Relaxed structures from a DFT study of interstitial H near the interface of SiO2 on the polar faces of 4H-SiC

They can include metastable forms and reference structures, such as a clean host or a free molecule. Learned potentials proposed many of the starting structures, and made any amorphous part.

A periodic cell (C182H17O126Si240, charge +1), relaxed in HSE06:
565
Lattice="10.6704 11.089 0 -11.524 11.089 0 -0.8096 0.6209 25.9901" pbc="T T T"
C 4.057 4.633 0.513
C 3.631 15.724 0.514
C -7.931 7.626 0.638
C 3.166 7.625 0.638
C 0.968 5.301 0.734
C -4.944 6.864 0.714
C 6.153 6.863 0.714
C -2.825 9.032 0.715
C 8.271 9.032 0.715
C -3.562 12.137 0.744
C 7.535 12.136 0.745
C -6.591 12.722 0.659
C 4.506 12.724 0.661
C 0.541 16.39 0.734
C 1.885 2.382 0.775
C -1.084 3.053 0.805
C -1.914 6.069 0.816
C 0.182 8.291 0.817
C -5.793 9.818 0.793
C 5.303 9.818 0.795
C -8.781 10.562 0.773
C 2.317 10.562 0.774
C -0.674 11.204 0.781
C 10.422 11.203 0.782
C 1.459 13.471 0.775
C -1.511 14.142 0.804
C -4.494 14.98 0.791
C 6.604 14.98 0.791
C -2.341 17.158 0.817
C -0.246 19.38 0.817
Si 2.75 5.852 1.179
Si -7.898 13.986 1.243
Si 3.199 13.988 1.244
Si 2.323 16.942 1.179
Si -6.224 8.087 1.34
Si 4.873 8.087 1.342
Si -4.065 10.328 1.28
Si 7.032 10.328 1.282
Si -5.791 16.219 1.302
Si 5.307 16.22 1.301
Si 0.606 3.58 1.397
Si -2.362 4.321 1.4
Si -0.227 6.586 1.446
Si -3.245 7.323 1.357
Si 1.894 8.82 1.354
Si -1.117 9.502 1.387
Si -7.065 11.044 1.371
Si 4.032 11.045 1.373
Si -10.066 11.752 1.393
Si 1.031 11.752 1.393
Si -4.929 13.266 1.362
Si 6.169 13.266 1.362
Si 0.179 14.67 1.397
Si -2.789 15.41 1.401
Si -0.655 17.675 1.446
Si -3.673 18.411 1.358
Si 1.466 19.909 1.353
Si -1.545 20.59 1.388
Si -1.893 12.456 1.51
Si 9.204 12.455 1.511
C 2.75 5.844 3.132
C 2.322 16.933 3.131
C -3.223 7.321 3.24
C -6.221 8.074 3.224
C 4.876 8.074 3.226
C 1.905 8.807 3.242
C -4.064 10.315 3.199
C 7.032 10.314 3.201
C -7.064 11.037 3.25
C -4.931 13.242 3.246
C 6.166 13.242 3.247
C -7.904 13.988 3.17
C 3.193 13.989 3.171
C -5.798 16.202 3.203
C 5.299 16.202 3.202
C -3.65 18.409 3.241
C 1.477 19.896 3.24
C 0.618 3.61 3.274
C -2.363 4.359 3.271
C -0.222 6.573 3.298
C -1.098 9.523 3.268
C 4.034 11.038 3.252
C -10.057 11.758 3.271
C 1.041 11.759 3.272
C -1.923 12.479 3.344
C 9.174 12.478 3.344
C 0.191 14.699 3.274
C -2.79 15.448 3.272
C -0.65 17.662 3.299
C -1.527 20.611 3.269
Si 2.341 4.127 3.825
Si 4.446 6.342 3.827
Si -4.507 8.574 3.837
Si 6.59 8.573 3.839
Si -6.216 14.477 3.847
Si 4.881 14.479 3.846
Si 1.914 15.217 3.825
Si 4.019 17.432 3.825
Si 0.209 1.897 3.926
Si -0.653 4.845 3.896
Si -3.662 5.597 3.856
Si 1.497 7.073 3.854
Si -1.517 7.806 3.891
Si -7.492 9.309 3.868
Si 3.605 9.309 3.87
Si 0.617 10.028 3.885
Si -2.373 10.752 3.903
Si 8.724 10.751 3.905
Si -5.354 11.519 3.865
Si 5.743 11.52 3.867
Si -8.34 12.269 3.861
Si 2.757 12.27 3.862
Si -0.217 12.986 3.927
Si -3.227 13.724 3.895
Si 7.87 13.724 3.894
Si -1.08 15.935 3.897
Si -4.089 16.685 3.858
Si 1.069 18.163 3.855
Si -1.945 18.894 3.893
Si 0.19 21.116 3.885
C 2.343 4.127 5.737
C -3.656 5.599 5.747
C 4.452 6.345 5.732
C -4.509 8.569 5.736
C 6.588 8.567 5.74
C -6.212 14.471 5.748
C 4.885 14.473 5.747
C 1.916 15.217 5.737
C 4.025 17.436 5.729
C 1.065 18.165 5.75
C 0.2 1.899 5.8
C -0.655 4.851 5.773
C 1.494 7.075 5.75
C -1.513 7.81 5.773
C -7.492 9.307 5.762
C 3.607 9.306 5.766
C 0.622 10.031 5.78
C -2.374 10.757 5.783
C 8.722 10.756 5.785
C -5.355 11.508 5.757
C 5.742 11.508 5.76
C -8.341 12.264 5.763
C 2.757 12.265 5.766
C -0.226 12.988 5.801
C -3.228 13.723 5.775
C 7.869 13.723 5.774
C -1.082 15.94 5.775
C -4.084 16.687 5.75
C -1.941 18.898 5.775
C 0.192 21.12 5.779
Si 0.64 3.63 6.378
Si -2.37 4.364 6.369
Si 2.763 5.844 6.38
Si -0.216 6.58 6.367
Si -3.234 7.331 6.358
Si -6.214 8.07 6.367
Si 4.884 8.068 6.369
Si 1.907 8.799 6.388
Si -1.087 9.534 6.397
Si -4.083 10.28 6.394
Si 7.014 10.279 6.396
Si -7.061 11.028 6.389
Si 4.037 11.029 6.391
Si -10.043 11.759 6.403
Si 1.056 11.759 6.404
Si -1.945 12.486 6.385
Si 9.151 12.486 6.384
Si -4.939 13.227 6.376
Si 6.158 13.23 6.375
Si -7.911 13.982 6.386
Si 3.186 13.986 6.385
Si 0.214 14.72 6.38
Si -2.797 15.452 6.373
Si -5.795 16.201 6.359
Si 5.301 16.204 6.356
Si 2.335 16.936 6.381
Si -0.643 17.669 6.37
Si -3.661 18.418 6.362
Si 1.48 19.889 6.388
Si -1.515 20.622 6.399
C -2.365 4.361 8.248
C -5.371 5.119 8.24
C -0.211 6.585 8.245
C -3.235 7.338 8.234
C -5.797 16.202 8.245
C -0.639 17.675 8.247
C -3.663 18.425 8.24
C 0.645 3.63 8.257
C 2.76 5.842 8.28
C -6.211 8.07 8.263
C 4.886 8.065 8.269
C -9.191 8.801 8.279
C 1.909 8.799 8.282
C -1.084 9.539 8.283
C -4.082 10.284 8.286
C 7.013 10.283 8.291
C -7.062 11.024 8.286
C 4.035 11.025 8.295
C -10.045 11.762 8.293
C 1.055 11.762 8.297
C -1.945 12.483 8.258
C 9.149 12.482 8.257
C -4.942 13.217 8.259
C 6.155 13.221 8.259
C -7.91 13.976 8.285
C 3.188 13.981 8.285
C 0.22 14.721 8.259
C -2.792 15.45 8.252
C 2.332 16.937 8.279
C -1.514 20.627 8.284
Si -1.057 3.108 8.843
Si -1.936 6.12 8.815
Si -1.482 14.198 8.846
Si -4.53 14.947 8.832
Si 6.565 14.955 8.828
Si -2.36 17.207 8.823
Si 1.052 5.346 8.904
Si -4.933 6.838 8.881
Si -7.908 7.572 8.912
Si 3.189 7.564 8.909
Si 0.197 8.303 8.895
Si -2.8 9.051 8.898
Si -5.788 9.788 8.918
Si 5.31 9.784 8.918
Si -8.764 10.526 8.913
Si 2.331 10.524 8.913
Si -11.761 11.269 8.905
Si -0.663 11.271 8.905
Si -3.648 12.009 8.912
Si 7.448 12.011 8.912
Si -6.64 12.742 8.936
Si 4.458 12.751 8.932
Si -9.613 13.491 8.921
Si 1.485 13.496 8.921
Si -7.489 15.696 8.913
Si 3.608 15.707 8.911
Si 0.627 16.44 8.908
Si -5.359 17.92 8.885
Si -0.228 19.393 8.899
Si -3.227 20.137 8.902
C -1.045 3.095 10.704
C -1.936 6.127 10.662
C -1.468 14.185 10.708
C -4.537 14.934 10.682
C 6.557 14.949 10.678
C -2.363 17.214 10.672
C 1.05 5.341 10.815
C -4.93 6.84 10.778
C -7.903 7.576 10.817
C 3.192 7.56 10.822
C 0.195 8.296 10.789
C -2.797 9.051 10.793
C -5.785 9.789 10.822
C 5.309 9.779 10.835
C -8.768 10.529 10.801
C 2.329 10.52 10.813
C -11.766 11.277 10.797
C -0.663 11.279 10.798
C -3.64 12.013 10.823
C 7.45 12.017 10.825
C -9.615 13.5 10.827
C 1.485 13.505 10.828
C -7.485 15.695 10.822
C 3.613 15.712 10.818
C 0.626 16.437 10.818
C -5.359 17.916 10.789
C -0.233 19.388 10.789
C -3.231 20.137 10.799
C -6.641 12.74 10.865
C 4.456 12.753 10.867
Si -2.362 4.361 11.08
Si -2.79 15.446 11.088
Si -1.509 1.428 11.449
Si 0.602 3.618 11.449
Si -5.324 5.107 11.38
Si 2.761 5.831 11.444
Si -0.263 6.559 11.378
Si -3.215 7.306 11.377
Si 4.896 8.049 11.447
Si -9.2 8.806 11.414
Si 1.897 8.788 11.401
Si -1.082 9.549 11.388
Si -4.075 10.283 11.435
Si 7.024 10.285 11.436
Si 4.028 11.008 11.439
Si -10.051 11.765 11.403
Si 1.046 11.773 11.402
Si -4.915 13.25 11.446
Si 6.187 13.272 11.438
Si -5.75 16.172 11.38
Si 2.337 16.946 11.449
Si -0.685 17.655 11.394
Si -3.641 18.391 11.386
Si -1.509 20.634 11.392
Si -6.195 8.068 11.459
Si -7.073 11 11.477
Si -1.934 12.519 11.45
Si -7.922 13.984 11.494
Si 3.173 14.013 11.489
Si 0.177 14.717 11.453
C -2.352 4.352 12.803
C -2.783 15.428 12.812
C -5.275 5.104 13.259
C -0.308 6.522 13.278
C -3.194 7.277 13.271
C -9.22 8.806 13.287
C 1.842 8.753 13.294
C -1.071 9.563 13.259
C -4.071 10.28 13.324
C 7.014 10.29 13.329
C 4.082 11.21 13.34
C -10.049 11.768 13.26
C 1.059 11.774 13.261
C -5.694 16.141 13.261
C -0.716 17.625 13.295
C -3.632 18.362 13.283
C -1.509 20.648 13.262
C -1.516 1.456 13.428
C 0.56 3.622 13.402
C 2.779 5.84 13.359
C 4.925 8.003 13.418
C -6.176 8.066 13.4
C -7.074 10.98 13.4
C -1.936 12.543 13.43
C -4.894 13.256 13.377
C 6.224 13.323 13.373
C 0.138 14.721 13.407
C 2.354 16.974 13.352
C -7.938 14.001 13.458
C 3.151 14.073 13.454
Si -0.906 4.789 13.835
Si -3.453 5.449 13.781
Si -1.507 7.82 13.836
Si -1.33 15.885 13.841
Si -3.88 16.521 13.792
Si -1.93 18.906 13.844
Si -2.722 2.905 13.866
Si 4.566 6.216 13.924
Si -6.543 6.315 13.917
Si 1.367 6.999 13.894
Si -10.479 10.05 13.88
Si 0.615 10.057 13.889
Si -2.366 10.777 13.928
Si 8.737 10.776 13.928
Si -3.165 13.97 13.871
Si 0.99 18.178 13.891
Si 0.225 1.869 13.991
Si 2.243 4.166 14.039
Si -4.431 8.531 13.954
Si 6.672 8.533 13.974
Si -7.542 9.219 14.031
Si -5.35 11.512 13.966
Si 5.822 11.611 13.956
Si -8.363 12.228 13.96
Si 2.71 12.341 13.951
Si -0.202 12.97 13.993
Si -6.168 14.475 13.958
Si 4.929 14.54 13.957
Si 1.809 15.326 14.037
Si 3.437 8.771 14.131
H 3.96 10.444 14.147
C -2.37 4.42 15.124
C -2.803 15.495 15.13
H 1.246 7.078 15.347
H 0.828 18.247 15.338
O -6.305 6.17 15.543
O -1.548 7.943 15.464
O -10.433 10.215 15.524
O 0.702 10.206 15.527
O -1.993 19.033 15.473
O 0.427 1.657 15.649
O 4.765 6.108 15.555
O -4.096 8.559 15.582
O 6.985 8.564 15.598
O -7.774 8.941 15.645
O -2.349 10.506 15.556
O 8.729 10.511 15.557
O -5.454 11.523 15.582
O 5.62 11.536 15.561
O -8.575 12.114 15.588
O 2.546 12.108 15.57
O -6.003 14.688 15.586
O 5.09 14.733 15.586
O 1.98 4.448 15.653
O 3.258 8.73 15.719
O 0.022 12.74 15.65
O 1.552 15.589 15.653
Si -2.603 8.997 16.122
Si -3.036 20.093 16.131
H -2.385 4.457 16.209
Si -9.997 11.63 16.219
Si 1.121 11.63 16.216
H -2.821 15.535 16.215
Si -6.355 15.951 16.53
Si 4.753 16.016 16.517
H -0.702 1.766 17.094
Si 2.37 5.03 17.119
Si -8.024 8.249 17.108
Si -5.302 11.827 17.149
Si 5.771 11.82 17.138
H -1.121 12.868 17.093
Si 1.964 16.233 17.092
O 2.007 17.845 17.081
O 2.379 6.648 17.182
Si 3.014 8.125 17.243
O -4.066 12.847 17.325
O 7.018 12.819 17.323
O -7.662 15.583 17.403
O 3.443 15.664 17.391
O -4.835 5.286 17.652
O -2.336 8.93 17.686
O -6.633 12.548 17.741
O 4.445 12.544 17.732
O -5.282 16.341 17.661
O -2.78 20.034 17.695
O -6.566 8.181 17.785
O 5.998 10.364 17.823
O -9.876 11.491 17.818
O 1.259 11.465 17.81
O -1.087 1.531 17.946
O 4.484 8.128 17.876
O -5.037 10.395 17.869
O -1.499 12.638 17.949
O 2.018 9.038 18.11
O -9.018 9.101 18.057
O 1.477 4.456 18.329
O 1.074 15.683 18.323
Si -2.915 13.24 18.389
Si 8.17 13.225 18.383
O -2.402 3.76 18.487
O -2.819 14.863 18.505
Si -5.523 9.053 18.64
O -2.147 6.462 18.7
Si 5.554 9.048 18.66
O -2.587 17.564 18.708
Si -2.705 7.969 18.929
Si -9.618 10.319 18.939
Si -3.139 19.071 18.939
O -4.315 8.055 19.028
Si 1.46 10.309 18.957
O -4.752 19.154 19.038
Si 4.115 13.305 19.132
Si -5.219 5.031 19.248
Si -6.959 13.274 19.156
O -8.522 13.639 19.325
O 2.556 13.699 19.263
Si -5.657 16.104 19.263
O -6.045 14.552 19.433
O 5.053 14.566 19.393
Si -2.4 5.051 19.47
Si -2.835 16.155 19.485
Si 1.454 14.805 19.648
Si 1.875 3.634 19.685
H -6.266 5.925 19.732
O 0.045 10.052 19.667
H -6.711 16.998 19.733
O -0.355 21.108 19.659
O -3.344 12.544 19.782
O 7.739 12.535 19.78
O -6.236 9.517 19.997
O 4.872 9.562 20.012
O -3.871 5.21 20.126
O -4.31 16.311 20.132
O 0.53 2.93 20.238
O 2.51 10.64 20.16
O -8.576 10.651 20.155
O 0.102 14.097 20.183
O -2.046 8.579 20.255
O -6.523 12.209 20.274
O 4.519 12.25 20.275
O -2.478 19.682 20.261
O -1.294 4.817 20.614
O -1.744 15.931 20.644
Si -7.028 10.736 20.673
Si 4.053 10.768 20.681
Si -1.022 9.682 20.826
Si -1.432 20.776 20.818
O 2.413 4.629 20.874
O 2.008 15.747 20.871
Si -0.522 3.57 21.305
O -1.875 10.958 21.327
O 9.245 10.973 21.31
Si -2.856 12.249 21.288
Si 8.235 12.241 21.284
Si -0.94 14.681 21.291
O -1.586 2.455 21.75
O -1.975 13.538 21.735
O 1.055 6.684 21.763
O 0.628 17.783 21.764
O -0.237 9.002 22.066
O -0.667 20.098 22.072
Si 1.645 5.229 22.178
O -6.573 10.663 22.225
O 4.501 10.692 22.231
O -4.182 12.032 22.209
O 6.91 12.009 22.203
Si 1.23 16.333 22.175
O 0.398 4.209 22.495
O -0.01 15.302 22.483
Si 0.2 7.625 22.765
Si -0.229 18.72 22.767
Si -5.475 11.524 23.069
Si 5.617 11.528 23.076
O -1.121 6.785 23.222
O -1.548 17.877 23.224
O 2.532 5.479 23.508
O 2.109 16.583 23.509
O -6.311 12.649 23.84
O 4.801 12.664 23.85
O 1.152 7.914 24.046
O 0.722 19.009 24.049
O -2.268 4.463 24.131
O -2.693 15.552 24.129
O -7.395 14.788 24.246
O 3.692 14.791 24.245
O -1.337 2.036 24.343
O -6.024 5.998 24.327
O -7.164 8.19 24.288
O 3.934 8.191 24.288
O -4.422 8.25 24.305
O 6.159 10.65 24.304
O -4.928 10.657 24.304
O -1.771 13.123 24.34
O -6.455 17.087 24.325
O -4.85 19.337 24.306
O -8.72 10.121 24.352
O 2.374 10.117 24.352
O -2.384 10.378 24.362
O -11.101 11.25 24.355
O -0.002 11.256 24.354
O -8.902 12.677 24.387
O 2.203 12.672 24.385
O -2.819 21.472 24.36
Si -1.505 5.876 24.494
Si -1.932 16.966 24.494
Si -7.846 16.26 24.616
Si 3.252 16.265 24.617
Si -5.782 7.519 24.837
Si 5.314 7.518 24.838
Si -8.659 8.567 24.779
Si 2.438 8.564 24.779
Si -7.445 13.291 24.764
Si 3.653 13.296 24.767
Si -3.782 9.677 24.851
Si 7.311 9.676 24.851
Si -9.601 11.326 24.921
Si 1.497 11.326 24.922
Si -1.466 11.632 24.909
Si 9.63 11.632 24.91
Si -2.3 3.123 25.072
Si -2.73 14.213 25.071
O -0.099 5.666 25.314
O -0.526 16.755 25.314
O -2.539 6.768 25.375
O -4.081 13.237 25.36
O 7.023 13.231 25.361
O -2.968 17.855 25.376
H 0.993 3.011 25.671
H -0.647 8.867 25.713
H 4.463 10.45 25.693
H -6.633 10.45 25.69
H 0.567 14.1 25.671
H -5.273 15.588 25.687
H 5.825 15.588 25.686
H -1.076 19.956 25.713
